Relaxed structures: Fm-3m Pt(110) on I-42d AgAlS2(101)

6 cells of Pt(110) on 2 of AgAlS2(101), with [1-10] along [010]; the film is strained by +2.5% and −0.4% in the plane and −1.0% along its normal. The learned potential PET-MAD placed the film on the substrate, for up to three pairs of terminations. DFT then relaxed up to 6 Å on each side of the interface, with the rest of the substrate held and the rest of the film rigid, and the same atoms of each slab alone.

The interface (Ag16Al16Pt54S32), relaxed in r2SCAN+rVV10:
118
Lattice="5.7075 0 0 0 11.7561 0 0 0 44.8" pbc="T T F"
S 2.004 2.576 7.015
S 4.857 8.454 7.015
Ag 0.199 1.154 7.492
Ag 3.052 7.032 7.492
Ag 0.299 3.887 8.273
Ag 3.152 9.765 8.273
S 4.156 0.287 8.821
S 1.302 6.165 8.821
Al 2.778 2.108 9.033
Al 5.631 7.986 9.033
S 4.008 3.885 9.76
S 1.154 9.763 9.76
Al 2.858 5.718 10.411
Al 0.005 11.596 10.411
S 1.434 1.535 10.797
S 4.288 7.413 10.797
Ag 5.686 3.453 11.634
Ag 2.833 9.331 11.634
S 1.679 5.259 12.269
S 4.532 11.137 12.269
Ag 2.854 1.197 12.893
Ag 0 7.075 12.893
S 4.281 3.135 13.737
S 1.427 9.013 13.737
Al 2.854 4.829 14.14
Al 0 10.707 14.14
S 1.175 0.767 14.764
S 4.029 6.645 14.764
Al 0 2.583 15.388
Al 2.854 8.461 15.388
S 1.427 4.276 15.792
S 4.281 10.154 15.792
Ag 2.854 0.336 16.635
Ag 0 6.214 16.635
S 4.532 2.152 17.259
S 1.679 8.03 17.259
Ag 2.854 3.968 17.883
Ag 0 9.846 17.883
S 1.427 0.028 18.726
S 4.281 5.906 18.726
Al 0 1.722 19.13
Al 2.854 7.6 19.13
S 1.175 3.538 19.754
S 4.029 9.416 19.754
Al 0 5.353 20.378
Al 2.854 11.232 20.378
S 4.268 1.173 20.798
S 1.346 7.124 20.776
Ag 2.822 3.104 21.679
Ag 5.483 9.084 21.898
S 4.372 5.062 22.093
S 1.837 10.598 22.309
Ag 5.644 0.381 22.804
Ag 2.606 6.847 22.935
S 1.118 2.599 23.503
Al 5.529 4.345 23.867
S 4.021 8.538 24.172
Al 2.807 10.503 24.467
S 3.866 0.734 24.632
S 0.95 6.066 24.79
S 3.627 4.212 25.023
Al 2.346 2.351 25.412
S 0.801 10.869 25.484
Al 5.045 7.249 25.89
Pt 3.654 9.22 26.585
Pt 1.03 0.93 26.948
Pt 0.91 9.063 26.898
Pt 3.963 1.042 26.976
Pt 1.076 5.132 26.985
Pt 3.924 5.167 27.04
Pt 2.449 3.041 28.129
Pt 5.352 3.068 28.226
Pt 2.479 7.128 28.23
Pt 5.357 7.075 28.333
Pt 5.267 10.849 28.397
Pt 2.491 10.864 28.374
Pt 3.919 1.13 29.641
Pt 1.089 4.987 29.638
Pt 1.067 1.104 29.688
Pt 3.919 5.035 29.683
Pt 1.055 8.948 29.726
Pt 3.895 8.909 29.681
Pt 2.497 3.055 31.005
Pt 5.342 3.062 31.037
Pt 2.476 6.961 31.034
Pt 5.345 6.963 31.067
Pt 2.493 10.907 31.079
Pt 5.326 10.908 31.087
Pt 1.051 1.103 32.438
Pt 3.905 1.103 32.438
Pt 1.051 5.021 32.438
Pt 3.905 5.021 32.438
Pt 1.051 8.94 32.438
Pt 3.905 8.94 32.438
Pt 2.48 3.063 33.784
Pt 5.334 3.063 33.784
Pt 2.48 6.982 33.784
Pt 5.334 6.982 33.784
Pt 2.48 10.9 33.784
Pt 5.334 10.9 33.784
Pt 1.055 1.105 35.149
Pt 3.908 1.105 35.149
Pt 1.055 5.024 35.149
Pt 3.908 5.024 35.149
Pt 1.055 8.942 35.149
Pt 3.908 8.942 35.149
Pt 2.485 3.064 36.643
Pt 5.339 3.064 36.643
Pt 2.485 6.982 36.643
Pt 5.339 6.982 36.643
Pt 2.485 10.901 36.643
Pt 5.339 10.901 36.643
Pt 1.061 1.105 37.797
Pt 3.915 1.105 37.797
Pt 1.061 5.024 37.797
Pt 3.915 5.024 37.797
Pt 1.061 8.942 37.797
Pt 3.915 8.942 37.797

The strained slab of Fm-3m Pt(110) alone (Pt54), relaxed in r2SCAN+rVV10:
54
Lattice="5.7075 0 0 0 11.7561 0 0 0 24" pbc="T T F"
Pt 1.058 1.105 6.669
Pt 3.912 1.106 6.669
Pt 1.058 5.024 6.669
Pt 3.912 5.024 6.669
Pt 1.058 8.943 6.669
Pt 3.912 8.943 6.669
Pt 2.482 3.065 7.795
Pt 5.336 3.065 7.795
Pt 2.482 6.984 7.794
Pt 5.336 6.983 7.795
Pt 2.482 10.902 7.795
Pt 5.336 10.902 7.795
Pt 1.047 1.105 9.314
Pt 3.9 1.105 9.314
Pt 1.046 5.023 9.314
Pt 3.9 5.023 9.314
Pt 1.046 8.942 9.314
Pt 3.9 8.942 9.314
Pt 2.471 3.064 10.62
Pt 5.325 3.064 10.62
Pt 2.471 6.982 10.62
Pt 5.325 6.982 10.62
Pt 2.471 10.901 10.62
Pt 5.325 10.901 10.62
Pt 1.046 1.105 12.008
Pt 3.899 1.105 12.008
Pt 1.046 5.023 12.008
Pt 3.899 5.023 12.008
Pt 1.046 8.942 12.008
Pt 3.899 8.942 12.008
Pt 2.474 3.065 13.354
Pt 5.328 3.065 13.354
Pt 2.474 6.983 13.354
Pt 5.328 6.983 13.354
Pt 2.474 10.902 13.354
Pt 5.328 10.902 13.354
Pt 1.049 1.107 14.719
Pt 3.903 1.107 14.719
Pt 1.049 5.025 14.719
Pt 3.903 5.025 14.719
Pt 1.049 8.944 14.719
Pt 3.903 8.944 14.719
Pt 2.479 3.065 16.213
Pt 5.333 3.065 16.213
Pt 2.479 6.984 16.213
Pt 5.333 6.984 16.213
Pt 2.479 10.903 16.213
Pt 5.333 10.903 16.213
Pt 1.056 1.107 17.367
Pt 3.909 1.107 17.367
Pt 1.056 5.025 17.367
Pt 3.909 5.025 17.367
Pt 1.056 8.944 17.367
Pt 3.909 8.944 17.367

The interface (Ag16Al16Pt54S32), relaxed in r2SCAN+rVV10:
118
Lattice="5.7075 0 0 0 11.7561 0 0 0 44.8" pbc="T T F"
S 4.214 0.353 6.887
S 1.361 6.231 6.887
S 4.085 3.973 7.688
S 1.231 9.851 7.688
Al 3.216 1.971 7.902
Al 0.363 7.849 7.902
Al 2.831 5.673 8.438
Al 5.684 11.551 8.438
S 1.316 1.601 8.959
S 4.169 7.479 8.959
Ag 5.572 3.585 9.698
Ag 2.718 9.463 9.698
S 1.691 5.254 10.366
S 4.545 11.132 10.366
Ag 2.859 1.194 10.947
Ag 0.005 7.072 10.947
S 4.281 3.135 11.836
S 1.427 9.013 11.836
Al 2.854 4.829 12.24
Al 0 10.707 12.24
S 1.175 0.767 12.863
S 4.029 6.645 12.863
Al 0 2.583 13.487
Al 2.854 8.461 13.487
S 1.427 4.276 13.891
S 4.281 10.154 13.891
Ag 2.854 0.336 14.735
Ag 0 6.214 14.735
S 4.532 2.152 15.358
S 1.679 8.03 15.358
Ag 2.854 3.968 15.982
Ag 0 9.846 15.982
S 1.427 0.028 16.826
S 4.281 5.906 16.826
Al 0 1.722 17.229
Al 2.854 7.6 17.229
S 1.175 3.538 17.853
S 4.029 9.416 17.853
Al 0 5.353 18.477
Al 2.854 11.232 18.477
S 4.281 1.169 18.881
S 1.427 7.047 18.881
Ag 2.854 3.107 19.724
Ag 0 8.985 19.724
S 4.532 4.923 20.348
S 1.679 10.801 20.348
Ag 2.779 6.706 21.029
Ag 5.553 0.708 21.051
S 1.362 2.696 21.655
S 4.278 8.602 21.85
Al 0.016 4.428 22.162
Al 2.793 10.262 22.254
S 1.118 6.24 22.935
S 4.013 0.266 23.022
Al 2.826 2.164 23.283
Al 5.645 8.077 23.598
S 4.178 3.899 23.688
S 1.406 9.729 23.953
Ag 2.67 5.617 24.799
S 1.295 1.944 24.891
S 4.31 7.824 25.453
Ag 0.128 11.501 25.494
Ag 3.078 11.592 25.608
Ag 0.065 4.06 25.657
Pt 4.411 6.035 26.952
Pt 4.456 9.565 26.992
Pt 1.68 1.925 27.147
Pt 4.473 1.875 27.136
Pt 1.602 9.677 27.139
Pt 1.542 5.873 27.21
Pt 3.094 3.947 28.289
Pt 0.174 3.875 28.425
Pt 3.07 11.639 28.415
Pt 0.184 11.659 28.391
Pt 0.179 7.782 28.477
Pt 2.991 7.776 28.472
Pt 1.643 1.909 29.787
Pt 4.472 1.901 29.827
Pt 4.46 5.822 29.796
Pt 1.606 9.744 29.85
Pt 4.466 9.723 29.811
Pt 1.609 5.796 29.878
Pt 0.183 3.85 31.179
Pt 3.046 3.85 31.152
Pt 0.175 7.773 31.204
Pt 3.042 7.774 31.204
Pt 0.184 11.7 31.169
Pt 3.039 11.699 31.17
Pt 1.609 1.898 32.565
Pt 4.463 1.898 32.565
Pt 1.609 5.816 32.565
Pt 4.463 5.816 32.565
Pt 1.609 9.735 32.565
Pt 4.463 9.735 32.565
Pt 0.184 3.858 33.911
Pt 3.038 3.858 33.911
Pt 0.184 7.776 33.911
Pt 3.038 7.776 33.911
Pt 0.184 11.695 33.911
Pt 3.038 11.695 33.911
Pt 1.612 1.9 35.276
Pt 4.466 1.9 35.276
Pt 1.612 5.818 35.276
Pt 4.466 5.818 35.276
Pt 1.612 9.737 35.276
Pt 4.466 9.737 35.276
Pt 0.189 3.858 36.77
Pt 3.043 3.858 36.77
Pt 0.189 7.777 36.77
Pt 3.043 7.777 36.77
Pt 0.189 11.696 36.77
Pt 3.043 11.696 36.77
Pt 1.619 1.9 37.924
Pt 4.473 1.9 37.924
Pt 1.619 5.818 37.924
Pt 4.473 5.818 37.924
Pt 1.619 9.737 37.924
Pt 4.473 9.737 37.924
